Relaxed surfaces of W3Mo2O15 (P21/m)

Miller indices refer to the conventional cell with roughly a = 7.1 Å, b = 18.6 Å, c = 3.8 Å, beta = 103.9°. A slab's termination, or an adsorbate's site, needn't be the most stable one. Unless it was free, the lattice is the bulk crystal's, which may come from another functional.

A (100) slab (8 Mo, 60 O and 12 W atoms), relaxed in r2SCAN+rVV10:
80
Lattice="3.8079 0 0 0 18.5815 0 0 0 27.97" pbc="T T F"
O 1.971 0.946 7.377
O 2.009 4.645 7.37
O 1.971 8.344 7.377
O 2.006 12.072 7.357
O 2.006 15.8 7.357
Mo 1.859 0.93 9.035
Mo 1.859 8.361 9.035
W 1.936 12.072 9.037
W 1.936 15.8 9.037
W 1.939 4.645 9.051
O 0.117 0.934 9.308
O 0.137 4.645 9.313
O 0.117 8.357 9.308
O 0.135 12.073 9.302
O 0.135 15.799 9.302
O 2.1 2.787 9.579
O 2.1 6.504 9.579
O 2.103 10.212 9.55
O 2.1 13.936 9.557
O 2.103 17.66 9.55
O 2.082 0.925 11.458
O 2.089 4.645 11.474
O 2.082 8.365 11.458
O 2.088 12.076 11.451
O 2.088 15.796 11.451
O 0.245 2.782 11.717
O 0.245 6.509 11.717
O 0.257 10.218 11.704
O 0.246 13.936 11.709
O 0.257 17.654 11.704
W 2.259 2.778 11.981
W 2.259 6.513 11.981
Mo 2.327 10.219 11.979
W 2.259 13.936 11.977
Mo 2.327 17.653 11.979
O 2.209 10.205 13.639
O 2.209 17.667 13.639
O 2.187 2.758 13.666
O 2.187 6.532 13.666
O 2.191 13.936 13.66
O 0.287 0.914 14.331
O 0.304 4.645 14.31
O 0.287 8.376 14.331
O 0.309 12.049 14.304
O 0.309 15.823 14.304
Mo 0.168 0.928 15.991
W 0.237 4.645 15.993
Mo 0.168 8.363 15.991
W 0.236 12.069 15.989
W 0.236 15.803 15.989
O 2.239 0.928 16.266
O 2.249 4.645 16.261
O 2.239 8.363 16.266
O 2.25 12.073 16.253
O 2.25 15.799 16.253
O 0.408 2.785 16.519
O 0.408 6.505 16.519
O 0.414 10.216 16.512
O 0.406 13.936 16.496
O 0.414 17.656 16.512
O 0.392 0.922 18.42
O 0.395 4.645 18.413
O 0.392 8.369 18.42
O 0.396 12.077 18.391
O 0.396 15.795 18.391
O 2.36 2.782 18.667
O 2.36 6.509 18.667
O 2.378 10.224 18.662
O 2.359 13.936 18.657
O 2.378 17.648 18.662
W 0.56 2.781 18.933
W 0.56 6.509 18.933
Mo 0.637 10.221 18.935
W 0.556 13.936 18.919
Mo 0.637 17.652 18.935
O 0.489 2.781 20.613
O 0.489 6.51 20.613
O 0.524 10.237 20.593
O 0.486 13.936 20.6
O 0.524 17.635 20.593

A (100) slab (12 Mo, 90 O and 18 W atoms), relaxed in r2SCAN+rVV10 with the first 50 atoms held:
120
Lattice="3.8079 0 0 0 18.5815 0 0 0 34.8959" pbc="T T F"
O 2.209 10.205 13.647
O 2.209 17.667 13.647
O 2.186 2.76 13.674
O 2.186 6.53 13.674
O 2.191 13.936 13.674
O 0.287 0.914 14.323
O 0.305 4.645 14.296
O 0.287 8.376 14.323
O 0.309 12.051 14.296
O 0.309 15.821 14.296
Mo 0.162 0.928 15.982
W 0.242 4.645 15.98
Mo 0.162 8.363 15.982
W 0.24 12.07 15.982
W 0.24 15.802 15.982
O 2.245 4.645 16.246
O 2.245 12.072 16.243
O 2.245 15.8 16.243
O 2.23 0.929 16.251
O 2.23 8.362 16.251
O 0.398 2.786 16.516
O 0.398 6.504 16.516
O 0.403 10.215 16.508
O 0.397 13.936 16.497
O 0.403 17.657 16.508
O 0.386 0.925 18.388
O 0.391 4.645 18.399
O 0.386 8.366 18.388
O 0.39 12.077 18.38
O 0.39 15.795 18.38
O 2.366 10.22 18.645
O 2.366 17.653 18.645
O 2.352 2.782 18.652
O 2.352 6.509 18.652
O 2.351 13.936 18.65
W 0.548 2.779 18.914
W 0.548 6.511 18.914
Mo 0.627 10.219 18.914
W 0.546 13.936 18.916
Mo 0.627 17.654 18.914
O 0.479 2.76 20.6
O 0.479 6.53 20.6
O 0.502 10.205 20.573
O 0.484 13.936 20.6
O 0.502 17.667 20.573
O 2.388 0.914 21.248
O 2.406 4.645 21.222
O 2.388 8.376 21.248
O 2.41 12.051 21.222
O 2.41 15.821 21.222
O 1.966 0.944 7.387
O 2.004 4.645 7.379
O 1.966 8.346 7.387
O 2.001 12.074 7.369
O 2.001 15.798 7.369
Mo 1.854 0.93 9.044
Mo 1.854 8.361 9.044
W 1.931 12.073 9.049
W 1.931 15.799 9.049
W 1.935 4.645 9.06
O 0.112 0.934 9.317
O 0.132 4.645 9.322
O 0.112 8.357 9.317
O 0.131 12.073 9.314
O 0.131 15.799 9.314
O 2.096 2.787 9.588
O 2.096 6.504 9.588
O 2.099 10.213 9.562
O 2.096 13.936 9.57
O 2.099 17.66 9.562
O 2.079 0.926 11.467
O 2.086 4.645 11.481
O 2.079 8.365 11.467
O 2.085 12.077 11.462
O 2.085 15.796 11.462
O 0.243 2.783 11.724
O 0.243 6.508 11.724
O 0.255 10.218 11.711
O 0.243 13.936 11.722
O 0.255 17.654 11.711
W 2.257 2.779 11.989
W 2.257 6.512 11.989
Mo 2.325 10.219 11.988
W 2.255 13.936 11.99
Mo 2.325 17.654 11.988
Mo 2.271 0.928 22.908
W 2.341 4.645 22.906
Mo 2.271 8.363 22.908
W 2.34 12.069 22.907
W 2.34 15.803 22.907
O 0.534 0.927 23.185
O 0.545 4.645 23.174
O 0.534 8.363 23.185
O 0.545 12.073 23.172
O 0.545 15.799 23.172
O 2.511 2.786 23.434
O 2.511 6.505 23.434
O 2.517 10.216 23.428
O 2.51 13.936 23.415
O 2.517 17.656 23.428
O 2.497 0.922 25.334
O 2.5 4.645 25.326
O 2.497 8.369 25.334
O 2.501 12.077 25.308
O 2.501 15.795 25.308
O 0.658 2.782 25.581
O 0.658 6.508 25.581
O 0.676 10.224 25.579
O 0.656 13.936 25.574
O 0.676 17.648 25.579
W 2.665 2.782 25.846
W 2.665 6.509 25.846
W 2.662 13.936 25.836
Mo 2.742 10.22 25.851
Mo 2.742 17.652 25.851
O 2.595 2.783 27.527
O 2.595 6.508 27.527
O 2.63 10.235 27.509
O 2.592 13.936 27.517
O 2.63 17.637 27.509
